Relaxed surfaces of SrO2 (I4/mmm)

Miller indices refer to the conventional cell with roughly a = 3.5 Å, c = 6.5 Å. A slab's termination, or an adsorbate's site, needn't be the most stable one. Unless it was free, the lattice is the bulk crystal's, which may come from another functional.

A (001) slab (10 O and 5 Sr atoms), relaxed in r2SCAN+rVV10:
15
Lattice="3.5239 0 0 0 3.5239 0 0 0 30.1384" pbc="T T F"
O 0 0 7.678
Sr 1.762 1.762 8.479
O 0 0 9.181
O 1.762 1.762 11.014
Sr 0 0 11.75
O 1.762 1.762 12.499
O 0 0 14.325
Sr 1.762 1.762 15.069
O 0 0 15.813
O 1.762 1.762 17.639
Sr 0 0 18.388
O 1.762 1.762 19.125
O 0 0 20.958
Sr 1.762 1.762 21.659
O 0 0 22.46

A (001) slab (14 O and 7 Sr atoms), relaxed in r2SCAN+rVV10 with the first 5 atoms held:
21
Lattice="3.5239 0 0 0 3.5239 0 0 0 36.764" pbc="T T F"
O 0 0 15.813
O 1.762 1.762 17.638
Sr 0 0 18.382
O 1.762 1.762 19.126
O 0 0 20.951
O 0 0 7.678
Sr 1.762 1.762 8.479
O 0 0 9.181
O 1.762 1.762 11.014
Sr 0 0 11.75
O 1.762 1.762 12.499
O 0 0 14.325
Sr 1.762 1.762 15.069
Sr 1.762 1.762 21.695
O 0 0 22.439
O 1.762 1.762 24.265
Sr 0 0 25.014
O 1.762 1.762 25.75
O 0 0 27.583
Sr 1.762 1.762 28.285
O 0 0 29.086
